Relaxed structures: P4/nmm Ba2OTe(001) on P212121 BaSiO3(001)

6 cells of Ba2OTe(001) on 6 of BaSiO3(001), with [1-20] along [010]; the film is strained by +4.5% and −4.1% in the plane and +0.2% along its normal. The learned potential PET-MAD placed the film on the substrate, for up to three pairs of terminations. DFT then relaxed up to 6 Å on each side of the interface, with the rest of the substrate held and the rest of the film rigid, and the same atoms of each slab alone.

The interface (84 Ba, 132 O, 36 Si and 24 Te atoms), relaxed in r2SCAN+rVV10:
276
Lattice="0 11.153 0 -13.7083 -5.5765 0 0 0 50.4" pbc="T T F"
O -10.235 -3.305 7.318
O -10.235 2.272 7.318
O -5.666 2.272 7.318
O -1.097 2.272 7.318
O -5.666 7.848 7.318
O -1.097 7.848 7.318
Ba -12.45 -1.784 7.608
Ba -7.881 -1.784 7.608
Ba -12.45 3.793 7.608
Ba -7.881 3.793 7.608
Ba -3.311 3.793 7.608
Ba -3.311 9.37 7.608
O -10.241 -0.422 8.105
O -5.672 -0.422 8.105
O -1.102 -0.422 8.105
O -10.241 5.154 8.105
O -5.672 5.154 8.105
O -1.102 5.154 8.105
Si -9.937 1.128 8.374
Si -5.368 1.128 8.374
Si -0.798 1.128 8.374
Si -9.937 6.704 8.374
Si -5.368 6.704 8.374
Si -0.798 6.704 8.374
O -12.868 -4.404 8.755
O -12.868 1.173 8.755
O -8.299 1.173 8.755
O -3.729 1.173 8.755
O -8.299 6.75 8.755
O -3.729 6.75 8.755
O -10.582 -4.061 9.884
O -10.582 1.515 9.884
O -6.013 1.515 9.884
O -1.443 1.515 9.884
O -6.013 7.092 9.884
O -1.443 7.092 9.884
Si -12.206 -3.92 10.203
Si -12.206 1.656 10.203
Si -7.636 1.656 10.203
Si -3.067 1.656 10.203
Si -7.636 7.233 10.203
Si -3.067 7.233 10.203
O -12.503 -2.349 10.392
O -7.934 -2.349 10.392
O -12.503 3.227 10.392
O -7.934 3.227 10.392
O -3.364 3.227 10.392
O -3.364 8.803 10.392
Ba -10.164 -1.042 11.058
Ba -5.594 -1.042 11.058
Ba -10.164 4.535 11.058
Ba -5.594 4.535 11.058
Ba -1.025 4.535 11.058
Ba -1.025 10.111 11.058
O -12.549 -4.912 11.407
O -12.549 0.664 11.407
O -7.98 0.664 11.407
O -3.41 0.664 11.407
O -7.98 6.241 11.407
O -3.41 6.241 11.407
O -10.297 -2.147 13.442
O -5.727 -2.147 13.442
O -10.297 3.43 13.442
O -5.727 3.43 13.442
O -1.158 3.43 13.442
O -1.158 9.006 13.442
Ba -12.654 -3.82 13.765
Ba -12.654 1.756 13.765
Ba -8.085 1.756 13.765
Ba -3.515 1.756 13.765
Ba -8.085 7.333 13.765
Ba -3.515 7.333 13.765
O -10.31 0.448 14.352
O -5.74 0.447 14.352
O -1.171 0.448 14.352
O -10.31 6.024 14.352
O -5.74 6.024 14.352
O -1.171 6.024 14.352
Si -10.61 -1.105 14.616
Si -6.04 -1.105 14.616
Si -10.61 4.471 14.616
Si -6.04 4.471 14.616
Si -1.471 4.471 14.616
Si -1.471 10.048 14.616
O -12.232 -1.219 14.984
O -7.663 -1.219 14.984
O -3.093 -1.219 14.984
O -12.232 4.358 14.984
O -7.663 4.358 14.984
O -3.093 4.358 14.984
O -9.948 -1.569 16.074
O -5.378 -1.569 16.074
O -9.948 4.007 16.074
O -5.378 4.007 16.074
O -0.809 4.007 16.074
O -0.809 9.584 16.074
Si -12.895 -1.683 16.442
Si -8.325 -1.683 16.442
Si -12.895 3.893 16.442
Si -8.325 3.893 16.442
Si -3.756 3.893 16.442
Si -3.756 9.47 16.442
O -12.595 -3.236 16.706
O -8.025 -3.236 16.706
O -12.595 2.341 16.706
O -8.025 2.341 16.706
O -3.456 2.341 16.706
O -3.456 7.917 16.706
Ba -10.37 1.032 17.293
Ba -5.8 1.032 17.293
Ba -1.231 1.032 17.293
Ba -10.37 6.609 17.293
Ba -5.8 6.609 17.293
Ba -1.231 6.609 17.293
O -12.582 -0.641 17.616
O -8.012 -0.641 17.616
O -3.443 -0.641 17.616
O -12.582 4.935 17.616
O -8.012 4.935 17.616
O -3.443 4.935 17.616
O -5.574 2.13 19.647
O -10.285 2.165 19.59
O -1.169 7.672 19.631
O -10.216 -3.484 19.749
O -1.072 2.155 19.703
O -5.726 7.624 19.69
Ba -12.464 -1.805 19.964
Ba -7.91 -1.798 19.96
Ba -7.847 3.817 19.983
Ba -3.266 3.789 19.985
Ba -12.406 3.868 19.978
Ba -3.321 9.357 19.967
O -1.091 10.663 20.381
O -5.72 -0.49 20.514
O -10.214 -0.422 20.566
O -10.123 5.103 20.706
O -1.026 5.133 20.686
Si -5.329 1.043 20.8
Si -0.783 1.022 20.8
Si -9.91 1.146 20.764
O -5.69 5.111 20.812
Si -0.769 6.711 20.842
Si -5.388 6.687 20.942
O -8.276 1.328 21.01
Si -9.904 6.673 20.965
O -12.857 1.368 21.133
O -12.873 -4.512 21.202
O -3.713 1.033 21.177
O -3.754 6.789 21.248
O -8.327 6.89 21.425
O -5.996 1.524 22.243
O -10.55 1.613 22.229
O -1.448 1.335 22.291
O -1.426 7.213 22.289
O -10.66 -4.085 22.4
O -6.027 7.303 22.359
Si -7.646 1.548 22.56
Si -3.068 1.545 22.641
Si -12.177 1.741 22.615
Si -12.302 -3.943 22.676
O -12.585 -2.359 22.72
O -3.262 3.141 22.689
Si -3.054 7.242 22.698
O -12.412 3.297 22.933
Si -7.604 7.126 22.93
O -3.382 8.79 22.94
O -7.922 3.067 22.981
Ba -5.73 -1.216 23.407
Ba -10.319 -0.997 23.398
O -8.011 0.251 23.392
Ba -5.433 4.297 23.382
O -8.054 -2.614 23.531
Ba -10.019 4.529 23.493
Ba -0.979 4.526 23.482
Ba -1.015 10.023 23.454
O -12.514 0.643 23.705
O -3.466 0.581 23.847
O -7.683 5.824 23.845
O -3.256 6.137 23.832
O -12.73 -4.845 23.91
Ba -13.384 -3.964 26.426
Ba -4.247 0.15 26.523
Ba -11.399 2.454 26.541
Ba -2.409 6.607 26.469
Ba -8.8 -2.082 26.557
Ba -6.898 4.71 26.609
Te -3.302 3.374 26.731
Te -12.24 -0.824 26.831
Te -7.833 1.332 26.886
Te -10.164 5.791 26.936
Te -5.538 8.011 26.852
Te -0.966 9.637 26.93
O -13.528 -3.875 28.93
O -8.918 -2.002 28.949
O -11.332 2.572 28.911
O -2.17 6.455 28.936
O -4.335 0.032 28.959
O -6.743 4.632 28.974
Ba -0.987 4.091 29.615
Ba -10.102 0.315 29.745
Ba -5.562 2.278 29.746
Ba -12.396 4.984 29.756
Ba -3.29 8.796 29.766
Ba -11.297 -2.891 29.898
Ba -6.655 -0.98 29.882
Ba -9.017 3.594 29.899
Ba -4.395 5.507 29.942
Ba -7.852 6.898 29.861
Ba -2.075 0.865 29.984
Ba -13.604 1.747 29.969
O -12.409 -0.552 30.726
O -7.84 1.307 30.726
O -3.271 3.165 30.726
O -10.125 5.954 30.726
O -5.555 7.812 30.726
O -0.986 9.671 30.726
Te -13.545 -3.806 32.833
Te -8.976 -1.947 32.833
Te -4.406 -0.089 32.833
Te -11.26 2.7 32.833
Te -6.691 4.559 32.833
Te -2.122 6.417 32.833
Ba -12.409 -0.551 33.17
Ba -7.839 1.308 33.17
Ba -3.27 3.167 33.17
Ba -10.124 5.955 33.17
Ba -5.555 7.814 33.17
Ba -0.985 9.672 33.17
Ba -13.555 -3.804 36.509
Ba -8.985 -1.945 36.509
Ba -4.416 -0.086 36.509
Ba -11.27 2.702 36.509
Ba -6.7 4.561 36.509
Ba -2.131 6.42 36.509
Te -12.407 -0.552 36.847
Te -7.837 1.307 36.847
Te -3.268 3.166 36.847
Te -10.122 5.954 36.847
Te -5.553 7.813 36.847
Te -0.983 9.672 36.847
O -13.547 -3.806 38.953
O -8.978 -1.947 38.953
O -4.409 -0.088 38.953
O -11.263 2.7 38.953
O -6.693 4.559 38.953
O -2.124 6.418 38.953
Ba -10.125 0.381 39.749
Ba -5.556 2.24 39.749
Ba -0.986 4.099 39.749
Ba -12.41 5.029 39.749
Ba -7.84 6.887 39.749
Ba -3.271 8.746 39.749
Ba -11.266 -2.873 39.906
Ba -6.697 -1.014 39.906
Ba -2.127 0.844 39.906
Ba -13.551 1.774 39.906
Ba -8.981 3.633 39.906
Ba -4.412 5.492 39.906
O -12.406 -0.549 40.723
O -7.837 1.31 40.723
O -3.267 3.168 40.723
O -10.121 5.957 40.723
O -5.552 7.816 40.723
O -0.982 9.674 40.723
Te -13.544 -3.807 42.795
Te -8.975 -1.948 42.795
Te -4.406 -0.089 42.795
Te -11.26 2.699 42.795
Te -6.69 4.558 42.795
Te -2.121 6.417 42.795
Ba -12.406 -0.551 43.108
Ba -7.837 1.307 43.108
Ba -3.267 3.166 43.108
Ba -10.121 5.954 43.108
Ba -5.552 7.813 43.108
Ba -0.983 9.672 43.108

The strained slab of P4/nmm Ba2OTe(001) alone (48 Ba, 24 O and 24 Te atoms), relaxed in r2SCAN+rVV10:
96
Lattice="0 11.153 0 -13.7083 -5.5765 0 0 0 30.24" pbc="T T F"
Ba -13.547 -3.799 6.85
Ba -8.981 -1.937 6.851
Ba -4.405 -0.08 6.85
Ba -11.261 2.707 6.85
Ba -6.686 4.566 6.852
Ba -2.121 6.427 6.851
Te -12.4 -0.546 7.161
Te -7.829 1.312 7.164
Te -3.26 3.171 7.159
Te -10.113 5.959 7.163
Te -5.546 7.818 7.164
Te -0.976 9.677 7.166
O -13.546 -3.794 9.238
O -8.98 -1.934 9.24
O -4.406 -0.08 9.239
O -11.26 2.711 9.239
O -6.686 4.566 9.24
O -2.12 6.426 9.239
Ba -10.127 0.392 10.054
Ba -5.543 2.244 10.052
Ba -0.982 4.108 10.053
Ba -12.394 5.031 10.05
Ba -7.837 6.894 10.052
Ba -3.275 8.758 10.051
Ba -11.267 -2.863 10.217
Ba -6.701 -1.002 10.214
Ba -2.116 0.852 10.216
Ba -13.555 1.788 10.216
Ba -8.969 3.638 10.214
Ba -4.408 5.502 10.216
O -12.404 -0.545 11.008
O -7.834 1.314 11.008
O -3.265 3.173 11.008
O -10.119 5.961 11.008
O -5.55 7.82 11.008
O -0.98 9.679 11.008
Te -13.54 -3.799 13.115
Te -8.97 -1.94 13.115
Te -4.401 -0.081 13.115
Te -11.255 2.707 13.115
Te -6.685 4.566 13.115
Te -2.116 6.425 13.115
Ba -12.403 -0.544 13.452
Ba -7.834 1.315 13.452
Ba -3.264 3.174 13.452
Ba -10.118 5.962 13.452
Ba -5.549 7.821 13.452
Ba -0.98 9.68 13.452
Ba -13.549 -3.797 16.791
Ba -8.979 -1.938 16.791
Ba -4.41 -0.079 16.791
Ba -11.264 2.709 16.791
Ba -6.695 4.568 16.791
Ba -2.125 6.427 16.791
Te -12.401 -0.544 17.129
Te -7.832 1.315 17.129
Te -3.262 3.173 17.129
Te -10.116 5.962 17.129
Te -5.547 7.82 17.129
Te -0.978 9.679 17.129
O -13.542 -3.798 19.235
O -8.972 -1.939 19.235
O -4.403 -0.081 19.235
O -11.257 2.708 19.235
O -6.688 4.567 19.235
O -2.118 6.425 19.235
Ba -10.119 0.389 20.031
Ba -5.55 2.248 20.031
Ba -0.98 4.106 20.031
Ba -12.404 5.036 20.031
Ba -7.835 6.895 20.031
Ba -3.265 8.754 20.031
Ba -11.26 -2.866 20.188
Ba -6.691 -1.007 20.188
Ba -2.122 0.852 20.188
Ba -13.545 1.781 20.188
Ba -8.976 3.64 20.188
Ba -4.406 5.499 20.188
O -12.4 -0.542 21.005
O -7.831 1.317 21.005
O -3.261 3.176 21.005
O -10.116 5.964 21.005
O -5.546 7.823 21.005
O -0.977 9.682 21.005
Te -13.539 -3.799 23.077
Te -8.97 -1.94 23.077
Te -4.4 -0.082 23.077
Te -11.254 2.707 23.077
Te -6.685 4.566 23.077
Te -2.115 6.424 23.077
Ba -12.4 -0.544 23.39
Ba -7.831 1.315 23.39
Ba -3.262 3.173 23.39
Ba -10.116 5.962 23.39
Ba -5.546 7.821 23.39
Ba -0.977 9.68 23.39
